Relaxed surfaces of Ba7Tc8O24 (Pm-3m)

Miller indices refer to the conventional cell with roughly a = 8.0 Å. A slab's termination, or an adsorbate's site, needn't be the most stable one. Unless it was free, the lattice is the bulk crystal's, which may come from another functional.

A (100) slab (14 Ba, 48 O and 16 Tc atoms), relaxed in r2SCAN with the first 39 atoms held:
78
Lattice="7.9995 0 0 0 7.9995 0 0 0 29.8295" pbc="T T F"
Ba 0 0 11.9
Ba 4 0 11.9
O 1.994 1.994 11.9
O 6.006 1.994 11.9
Ba 0 4 11.9
Ba 4 4 11.9
O 1.994 6.006 11.9
O 6.006 6.006 11.9
O 2.02 0 13.88
O 5.98 0 13.88
O 0 2.02 13.88
Tc 1.969 1.969 13.93
O 4 1.994 13.906
Tc 6.03 1.969 13.93
O 1.994 4 13.906
O 6.006 4 13.906
O 0 5.98 13.88
Tc 1.969 6.03 13.93
O 4 6.006 13.906
Tc 6.03 6.03 13.93
Ba 4 0 15.899
O 2.02 2.02 15.899
O 5.98 2.02 15.899
Ba 0 4 15.899
Ba 4 4 15.899
O 2.02 5.98 15.899
O 5.98 5.98 15.899
O 2.02 0 17.919
O 5.98 0 17.919
O 0 2.02 17.919
Tc 1.969 1.969 17.869
O 4 1.994 17.893
Tc 6.03 1.969 17.869
O 1.994 4 17.893
O 6.006 4 17.893
O 0 5.98 17.919
Tc 1.969 6.03 17.869
O 4 6.006 17.893
Tc 6.03 6.03 17.869
Ba 4 0 7.918
O 2.106 2.106 7.937
O 5.893 2.106 7.937
Ba 0 4 7.918
O 2.106 5.893 7.937
O 5.894 5.894 7.937
Ba 4 4 7.968
Tc 1.973 1.973 9.819
Tc 6.026 1.973 9.819
Tc 1.973 6.026 9.819
Tc 6.026 6.026 9.819
O 2.036 0 9.855
O 5.964 0 9.855
O 0 2.036 9.855
O 4 1.993 9.891
O 1.993 4 9.891
O 6.006 4 9.891
O 0 5.964 9.855
O 4 6.006 9.891
Ba 0 0 19.924
O 1.998 1.998 19.948
O 6.001 1.998 19.948
Ba 4 4 19.932
O 1.998 6.001 19.948
O 6.001 6.001 19.948
Ba 4 0 19.963
Ba 0 4 19.963
O 1.998 0 21.947
O 6.001 0 21.947
O 0 1.998 21.947
Tc 1.999 1.999 21.858
O 4 2 21.943
Tc 6.001 1.999 21.858
O 2 4 21.943
O 6 4 21.943
O 0 6.001 21.947
Tc 1.999 6.001 21.858
O 4 6 21.943
Tc 6.001 6.001 21.858

A (100) slab (14 Ba, 48 O and 16 Tc atoms), relaxed in r2SCAN with the first 39 atoms held:
78
Lattice="7.9995 0 0 0 7.9995 0 0 0 29.819" pbc="T T F"
Ba 4 0 11.9
O 2.02 2.02 11.9
O 5.98 2.02 11.9
Ba 0 4 11.9
Ba 4 4 11.9
O 2.02 5.98 11.9
O 5.98 5.98 11.9
O 2.02 0 13.92
O 5.98 0 13.92
O 0 2.02 13.92
Tc 1.969 1.969 13.869
O 4 1.994 13.893
Tc 6.03 1.969 13.869
O 1.994 4 13.893
O 6.006 4 13.893
O 0 5.98 13.92
Tc 1.969 6.03 13.869
O 4 6.006 13.893
Tc 6.03 6.03 13.869
Ba 0 0 15.899
Ba 4 0 15.899
O 1.994 1.994 15.899
O 6.006 1.994 15.899
Ba 0 4 15.899
Ba 4 4 15.899
O 1.994 6.006 15.899
O 6.006 6.006 15.899
O 2.02 0 17.879
O 5.98 0 17.879
O 0 2.02 17.879
Tc 1.969 1.969 17.93
O 4 1.994 17.905
Tc 6.03 1.969 17.93
O 1.994 4 17.905
O 6.006 4 17.905
O 0 5.98 17.879
Tc 1.969 6.03 17.93
O 4 6.006 17.905
Tc 6.03 6.03 17.93
Ba 4 0 7.949
O 2.001 2.001 7.894
O 5.999 2.001 7.894
Ba 0 4 7.949
O 2.001 5.999 7.894
O 5.998 5.998 7.894
Ba 0 0 8.022
Ba 4 4 7.99
O 2.035 0 9.824
O 5.965 0 9.824
O 0 2.035 9.824
O 0 5.965 9.824
Tc 1.977 1.977 9.882
O 4 1.997 9.858
Tc 6.023 1.977 9.882
O 1.997 4 9.858
O 6.003 4 9.858
Tc 1.977 6.023 9.882
O 4 6.003 9.858
Tc 6.023 6.023 9.882
O 2.027 2.027 19.935
O 5.972 2.028 19.935
O 2.028 5.972 19.935
O 5.973 5.973 19.935
Ba 4 0 19.956
Ba 0 4 19.956
Ba 4 4 20
Tc 6.05 1.95 21.82
Tc 1.953 1.953 21.821
Tc 1.95 6.05 21.82
Tc 6.047 6.047 21.821
O 3.998 1.973 21.912
O 1.973 3.998 21.912
O 6.026 4.001 21.912
O 4.001 6.026 21.912
O 6.009 0.001 21.968
O 7.998 1.99 21.968
O 0.001 6.009 21.968
O 1.99 7.998 21.968

A (211) slab (28 Ba, 96 O and 32 Tc atoms), relaxed in r2SCAN with the first 90 atoms held:
156
Lattice="11.3129 0 0 0 13.8555 0 0 0 32.0295" pbc="T T F"
Ba 2.828 0 12.749
O 5.656 0.007 12.744
Ba 8.485 0 12.749
Ba 2.828 6.928 12.749
Ba 8.485 6.928 12.749
O 5.656 6.951 12.733
Tc 2.785 10.374 12.724
Tc 8.528 10.374 12.724
Tc 2.871 3.481 12.774
Tc 8.442 3.481 12.774
O 0 6.905 12.765
O 0 13.848 12.754
O 1.418 2.309 13.573
O 4.228 2.286 13.557
O 7.085 2.286 13.557
O 9.894 2.309 13.573
O 1.428 9.237 13.59
O 4.238 9.23 13.563
O 7.075 9.23 13.563
O 9.885 9.237 13.59
Tc 0 8.1 14.332
Tc 0 1.137 14.432
Tc 5.656 1.207 14.382
Ba 0 4.618 14.382
O 2.8 4.618 14.382
O 8.513 4.618 14.382
Tc 5.656 8.03 14.382
Ba 0 11.546 14.382
O 2.82 11.546 14.382
Ba 5.656 11.546 14.382
O 8.493 11.546 14.382
O 1.428 0 15.174
O 4.238 0.007 15.201
O 7.075 0.007 15.201
O 9.885 0 15.174
O 1.418 6.928 15.191
O 9.894 6.928 15.191
O 4.228 6.951 15.206
O 7.085 6.951 15.206
O 0 2.332 15.998
Ba 2.828 2.309 16.015
O 5.656 2.286 16.031
Ba 8.485 2.309 16.015
Tc 2.871 5.756 15.99
Tc 8.442 5.756 15.99
O 0 9.244 16.01
Ba 2.828 9.237 16.015
O 5.656 9.23 16.02
Ba 8.485 9.237 16.015
Tc 2.785 12.718 16.04
Tc 8.528 12.718 16.04
O 1.418 4.611 16.829
O 9.894 4.611 16.829
O 1.428 11.523 16.823
O 4.238 11.546 16.839
O 7.075 11.546 16.839
O 9.885 11.523 16.823
O 4.228 4.618 16.856
O 7.085 4.618 16.856
O 2.856 0 17.648
Ba 5.656 0 17.648
O 8.456 0 17.648
Tc 0 3.411 17.648
Tc 5.656 3.481 17.598
Ba 0 6.928 17.648
O 2.837 6.928 17.648
Ba 5.656 6.928 17.648
O 8.476 6.928 17.648
Tc 0 10.444 17.648
Tc 5.656 10.374 17.697
O 4.228 9.237 18.44
O 7.085 9.237 18.44
O 1.428 2.332 18.472
O 4.238 2.309 18.457
O 7.075 2.309 18.457
O 9.885 2.332 18.472
O 1.418 9.244 18.467
O 9.894 9.244 18.467
Tc 2.785 1.137 19.256
Tc 8.528 1.137 19.256
O 0 4.611 19.286
Ba 2.828 4.618 19.281
O 5.656 4.626 19.276
Ba 8.485 4.618 19.281
Tc 2.871 8.1 19.305
Tc 8.442 8.1 19.305
O 0 11.523 19.297
Ba 2.828 11.546 19.281
Ba 8.485 11.546 19.281
O 5.656 11.569 19.264
O 1.823 9.092 7.915
O 9.919 8.952 8.576
Tc 0.235 9.695 8.767
O 7.239 9.257 8.922
Ba 8.514 11.302 9.403
O 0 11.305 9.542
Tc 8.456 8.009 9.672
Tc 1.889 8.398 9.672
O 4.617 6.263 10.035
O 11.19 13.85 10.043
O 1.326 6.773 10.192
O 9.845 6.699 10.263
O 7.057 6.961 10.475
Ba 5.607 9.417 11.026
O 2.811 9.151 11.064
O 8.761 9.16 11.132
Ba 0.006 2.349 11.177
Tc 11.195 5.845 11.21
Tc 0.033 12.499 11.187
Ba 5.64 2.244 11.258
O 2.864 2.314 11.294
O 8.44 2.288 11.287
Tc 5.673 5.782 11.302
O 7.008 4.583 11.748
O 7.273 11.397 11.68
O 9.832 11.684 11.808
O 4.079 11.4 11.917
O 1.448 11.589 11.884
O 1.413 4.62 11.966
O 4.346 4.589 12.023
O 9.903 4.582 11.972
O 4.231 0.028 20.073
O 9.883 0.012 20.126
O 7.104 6.862 20.132
O 9.729 7.085 20.108
O 1.452 13.826 20.109
O 7.104 13.813 20.119
O 4.188 6.799 20.202
O 1.627 7.062 20.316
Ba 11.297 2.303 20.756
Tc 5.678 5.963 20.841
O 2.77 2.244 20.904
O 8.504 2.237 20.894
Ba 5.672 2.287 20.862
O 3.068 9.294 20.887
Tc 11.286 12.726 20.949
O 8.421 9.248 20.959
Ba 11.22 9.192 21.005
Tc 5.568 12.744 20.981
O 9.946 11.679 21.659
O 1.42 11.591 21.795
O 4.143 11.75 21.779
O 6.997 11.668 21.913
O 5.426 4.632 21.997
Ba 8.507 0.003 22.439
O 0.033 0.097 22.372
Ba 2.808 0.11 22.448
O 5.635 0.133 22.414
Tc 7.568 10.015 22.366
Tc 2.793 10.382 22.397
O 5.67 7.137 22.489
Ba 2.839 7.115 22.591
O 1.576 9.138 23.144
Tc 5.909 8.732 23.284
O 4.266 9.453 23.468
O 7.518 9.311 24.122

A (111) slab (21 Ba, 72 O and 24 Tc atoms, net moment 1.9 μB), relaxed in r2SCAN with the first 43 atoms held:
117
Lattice="11.3129 0 0 5.6565 9.7973 0 0 0 29.5853" pbc="T T F"
Tc 2.785 1.608 12.448
Tc 8.528 1.608 12.448
Tc 5.656 6.581 12.448
Tc 11.313 6.532 12.518
O 1.428 0.825 13.644
O 4.238 0.809 13.62
O 7.075 0.809 13.62
O 9.885 0.825 13.644
O 2.82 3.266 13.62
Ba 5.656 3.266 13.62
O 8.493 3.266 13.62
Ba 11.313 3.266 13.62
O 4.238 5.723 13.62
O 7.075 5.723 13.62
O 9.885 5.707 13.597
O 12.741 5.707 13.597
O 5.656 8.148 13.644
Ba 8.485 8.164 13.62
O 11.313 8.181 13.597
Ba 14.141 8.164 13.62
Tc 0 0 14.722
Tc 8.528 4.923 14.793
Tc 14.098 4.923 14.793
Tc 11.313 9.748 14.793
Ba 2.828 1.633 15.93
O 5.656 1.628 15.937
Ba 8.485 1.633 15.93
O 11.313 1.638 15.923
O 4.238 4.085 15.937
O 7.075 4.085 15.937
O 9.885 4.058 15.93
O 12.741 4.058 15.93
Ba 5.656 6.532 15.93
O 8.456 6.532 15.93
O 14.169 6.532 15.93
O 7.075 8.978 15.923
O 9.885 9.005 15.93
O 12.741 9.005 15.93
O 15.551 8.978 15.923
Tc 5.656 3.266 17.137
Tc 11.313 3.315 17.067
Tc 8.528 8.14 17.067
Tc 14.098 8.14 17.067
Ba 2.881 1.663 8.919
Ba 8.432 1.663 8.919
Ba 5.656 6.471 8.919
Ba 11.313 6.532 8.992
O 11.313 1.551 9.097
O 5.656 1.725 9.098
O 4.322 4.036 9.098
O 6.991 4.036 9.098
O 9.963 3.953 9.105
O 12.663 3.953 9.105
O 8.404 6.652 9.105
O 14.221 6.652 9.105
O 7 9.022 9.097
O 9.755 8.99 9.105
O 12.871 8.99 9.105
O 15.626 9.022 9.097
Tc 5.656 3.266 10.03
Tc 11.313 3.277 10.104
Tc 8.494 8.159 10.104
Tc 14.132 8.159 10.104
Tc 0 0 10.17
O 2.748 0.013 11.284
Ba 5.656 0.004 11.252
O 8.565 0.013 11.284
O 1.386 2.373 11.284
O 4.204 2.427 11.261
O 7.109 2.427 11.261
O 9.927 2.373 11.284
Ba 2.832 4.896 11.252
O 5.656 4.943 11.261
Ba 8.481 4.896 11.252
O 11.313 4.917 11.275
O 9.915 7.339 11.275
O 12.711 7.339 11.275
O 4.294 7.411 11.284
O 7.019 7.411 11.284
Ba 8.52 4.919 18.085
Ba 14.105 4.919 18.085
Ba 11.313 9.756 18.085
Ba 0 0 18.261
O 4.254 2.456 18.253
O 7.059 2.456 18.253
O 9.89 2.488 18.256
O 12.736 2.488 18.256
O 5.656 4.885 18.253
O 7.1 7.321 18.256
O 15.526 7.321 18.256
O 8.522 9.786 18.256
O 14.103 9.786 18.256
O 11.313 4.858 18.415
O 9.864 7.368 18.415
O 12.762 7.368 18.415
Tc 2.812 1.624 19.393
Tc 8.501 1.624 19.393
Tc 5.656 6.55 19.393
Tc 11.313 6.532 19.457
O 1.46 0.843 20.431
O 9.853 0.843 20.431
O 5.656 8.111 20.431
Ba 11.313 2.944 20.666
Ba 8.206 8.325 20.666
Ba 14.42 8.325 20.666
O 4.065 0.8 20.766
O 7.248 0.8 20.766
O 2.725 3.12 20.766
O 8.588 3.12 20.766
O 9.907 5.72 20.772
O 12.719 5.72 20.772
O 4.317 5.877 20.766
O 6.996 5.877 20.766
O 11.313 8.155 20.772
Tc 5.656 0.133 21.199
Tc 2.944 4.832 21.199
Tc 8.369 4.832 21.199

A (210) slab (21 Ba, 72 O and 24 Tc atoms, net moment 1.6 μB), relaxed in r2SCAN with the first 39 atoms held:
117
Lattice="7.9995 0 0 0 17.8873 0 0 0 25.6703" pbc="T T F"
Ba 4 3.577 11.483
O 1.994 8.047 11.477
O 6.006 8.047 11.477
Ba 0 12.521 11.483
Ba 4 12.521 11.483
O 1.994 16.996 11.488
O 6.006 16.996 11.488
O 2.02 1.771 12.386
O 5.98 1.771 12.386
Tc 1.969 6.22 12.364
Tc 6.03 6.22 12.364
O 0 6.287 12.386
O 4 6.252 12.375
O 1.994 10.738 12.375
O 6.006 10.738 12.375
O 0 15.213 12.351
Tc 1.969 15.191 12.418
O 4 15.201 12.386
Tc 6.03 15.191 12.418
Ba 0 0 13.272
Ba 4 0 13.272
O 2.02 4.481 13.29
O 5.98 4.481 13.29
Ba 0 8.944 13.272
Ba 4 8.944 13.272
O 2.02 13.407 13.254
O 5.98 13.407 13.254
Tc 1.969 2.697 14.125
Tc 6.03 2.697 14.125
O 0 2.674 14.193
O 4 2.686 14.158
O 1.994 7.149 14.169
O 6.006 7.149 14.169
O 0 11.6 14.157
O 4 11.635 14.169
Tc 1.969 11.668 14.18
Tc 6.03 11.668 14.18
O 2.02 16.116 14.157
O 5.98 16.116 14.157
O 5.818 13.526 7.073
O 1.746 14.403 7.427
O 2.078 5.503 7.627
O 5.923 5.487 7.615
Ba 0.002 1.556 7.989
Ba 3.998 1.603 7.975
Ba 3.978 10.562 7.98
Tc 6.126 13.259 8.73
O 2.121 8.881 8.789
O 5.847 8.891 8.794
O 3.92 13.285 8.778
Tc 2.05 13.4 8.799
O 2.005 17.839 8.777
O 6 17.819 8.771
O 7.998 4.302 8.889
O 7.951 13.383 8.892
O 3.999 4.191 8.966
Tc 1.93 4.425 9.006
Tc 6.063 4.422 9.004
Ba 7.99 7.378 9.175
O 1.985 2.526 9.26
O 6.014 2.522 9.254
Ba 3.987 7.136 9.513
O 1.99 11.615 9.604
Ba 0.013 16.065 9.642
O 5.923 11.613 9.652
Ba 4.015 16.083 9.686
O 5.952 14.331 10.433
O 0.001 0.818 10.484
O 4.002 0.901 10.496
O 1.987 5.422 10.522
O 6.007 5.431 10.514
Tc 1.957 9.784 10.508
Tc 6.011 9.77 10.525
O 7.983 9.762 10.52
O 3.985 9.852 10.542
O 2.011 14.311 10.5
Tc 1.974 0.843 10.564
Tc 6.028 0.839 10.564
O 1.986 0.925 15.048
O 5.993 0.921 15.025
Ba 7.998 5.426 14.96
Ba 3.992 5.46 15.006
Ba 4.02 14.395 15.015
O 2.007 9.853 15.054
O 6.011 9.863 15.081
O 4.053 8.098 15.922
O 7.986 8.097 15.923
O 3.945 17.037 15.883
O 0.015 17.094 15.905
Tc 1.931 17.042 16.021
Tc 6.002 17.057 16.011
O 1.991 3.507 16.112
O 6.005 3.495 16.118
Tc 2.015 8.139 16.055
Tc 6.021 8.14 16.064
O 1.998 12.394 16.108
O 6.012 12.421 16.099
Ba 3.988 1.658 16.898
Ba 0.04 10.654 16.947
Ba 7.97 1.678 16.958
O 2.051 6.391 16.969
O 6.062 6.373 16.959
Ba 4.022 10.664 16.968
O 1.904 15.355 16.968
O 5.921 15.371 16.98
Tc 2.065 13.653 17.49
Tc 6.226 13.673 17.469
O 1.991 0.11 17.557
O 5.989 0.195 17.57
Tc 1.933 4.688 17.575
Tc 5.938 4.678 17.579
O 2.024 9.144 17.614
O 6.022 9.071 17.613
O 0.014 4.457 17.832
O 4.017 4.459 17.816
O 3.936 13.384 17.761
O 0.014 13.345 17.908

A (100) slab (28 Ba, 96 O and 32 Tc atoms), relaxed in r2SCAN:
156
Lattice="7.9995 0 0 0 15.9989 0 0 0 31.7989" pbc="T T F"
Ba 0 12.077 7.925
O 2.149 13.854 7.896
O 5.85 13.854 7.896
Ba 4 15.773 7.924
O 1.952 10.151 8.013
O 6.048 10.151 8.014
Ba 4 11.888 7.97
O 2.038 0.062 9.741
O 5.962 0.062 9.741
O 4 1.986 9.686
O 1.997 4.028 9.849
O 6.002 4.028 9.849
Tc 1.982 9.878 9.782
Tc 6.017 9.878 9.782
O 0 13.969 9.821
Tc 1.974 14.016 9.811
Tc 6.026 14.016 9.811
O 0 2.036 9.877
Tc 1.973 2.049 9.942
Tc 6.027 2.049 9.942
O 0 5.994 9.86
O 4 5.994 9.864
O 1.992 7.999 9.879
O 6.007 7.999 9.879
O 0 10 9.91
O 4 9.991 9.868
O 1.999 11.975 9.93
O 6 11.975 9.93
O 4 14.022 9.898
Tc 1.997 5.966 9.963
Tc 6.002 5.966 9.963
O 2.049 2.004 11.844
O 5.95 2.004 11.844
Ba 0 4.011 11.892
Ba 4 4.004 11.906
O 1.997 6.019 11.861
O 6.003 6.019 11.861
Ba 0 8.018 11.911
Ba 4 8.023 11.861
O 2.004 9.961 11.867
O 5.995 9.961 11.867
Ba 0 11.99 11.864
Ba 4 11.996 11.88
O 1.97 14.053 11.904
O 6.03 14.053 11.904
Ba 0 15.98 11.866
Ba 4 15.977 11.881
O 0 2.028 13.833
O 2.022 0.011 13.863
O 5.977 0.011 13.863
O 4 2.002 13.908
O 1.992 4.009 13.885
O 6.008 4.009 13.885
O 0 5.982 13.861
O 4 6.007 13.886
O 2.026 8.002 13.864
O 5.974 8.002 13.864
O 0 10.028 13.855
Tc 1.972 9.979 13.9
O 4 9.999 13.897
Tc 6.027 9.979 13.901
O 1.994 12.004 13.882
O 6.005 12.004 13.882
O 0 13.985 13.874
Tc 1.967 14.035 13.897
O 4 14.015 13.887
Tc 6.032 14.035 13.897
Tc 1.971 1.973 13.966
Tc 6.029 1.973 13.966
Tc 1.971 6.039 13.965
Tc 6.028 6.039 13.965
Ba 4 0.006 15.9
O 2.015 2.039 15.897
O 5.984 2.039 15.897
Ba 0 4.006 15.917
Ba 4 4.007 15.917
O 2.028 5.977 15.888
O 5.971 5.977 15.888
Ba 4 8.005 15.899
O 2.015 10.039 15.902
O 5.984 10.039 15.902
Ba 0 12.006 15.882
Ba 4 12.006 15.882
O 2.028 13.977 15.911
O 5.971 13.977 15.911
Tc 1.971 9.973 17.833
Tc 6.029 9.973 17.833
Tc 1.971 14.038 17.834
Tc 6.028 14.038 17.834
O 2.026 0.002 17.935
O 5.974 0.002 17.935
O 0 2.028 17.944
Tc 1.972 1.98 17.898
O 4 1.999 17.902
Tc 6.027 1.98 17.898
O 1.994 4.004 17.917
O 6.005 4.004 17.917
O 0 5.985 17.925
Tc 1.967 6.036 17.902
O 4 6.016 17.912
Tc 6.032 6.036 17.902
O 2.022 8.011 17.936
O 5.977 8.011 17.936
O 4 10.001 17.891
O 1.992 12.008 17.914
O 6.008 12.008 17.914
O 0 13.981 17.938
O 4 14.007 17.912
O 0 10.027 17.965
Ba 0 0.019 19.888
Ba 4 0.024 19.938
O 2.004 1.962 19.932
O 5.995 1.962 19.932
Ba 0 3.991 19.935
Ba 4 3.997 19.918
O 1.97 6.054 19.895
O 6.03 6.054 19.895
Ba 0 7.98 19.933
Ba 4 7.978 19.918
Ba 0 12.011 19.907
Ba 4 12.003 19.892
O 1.997 14.018 19.938
O 6.003 14.018 19.938
O 2.049 10.003 19.955
O 5.951 10.003 19.955
Tc 1.997 13.965 21.836
Tc 6.002 13.965 21.836
O 1.992 0 21.92
O 6.007 -0.001 21.92
O 0 2 21.889
O 4 1.992 21.931
O 1.999 3.976 21.869
O 6 3.976 21.869
O 4 6.023 21.901
O 0 10.036 21.922
Tc 1.973 10.049 21.857
Tc 6.027 10.049 21.857
O 1.997 12.027 21.95
O 0 13.993 21.939
O 4 13.993 21.935
Tc 1.982 1.879 22.017
Tc 6.017 1.879 22.017
O 0 5.969 21.978
Tc 1.974 6.017 21.988
Tc 6.026 6.017 21.988
O 6.002 12.027 21.95
O 2.038 8.062 22.058
O 5.962 8.062 22.058
O 4 9.985 22.113
O 1.951 2.151 23.785
O 6.048 2.152 23.785
Ba 4 3.889 23.829
Ba 0 4.078 23.874
O 2.15 5.855 23.903
O 5.85 5.855 23.903
Ba 4 7.773 23.874
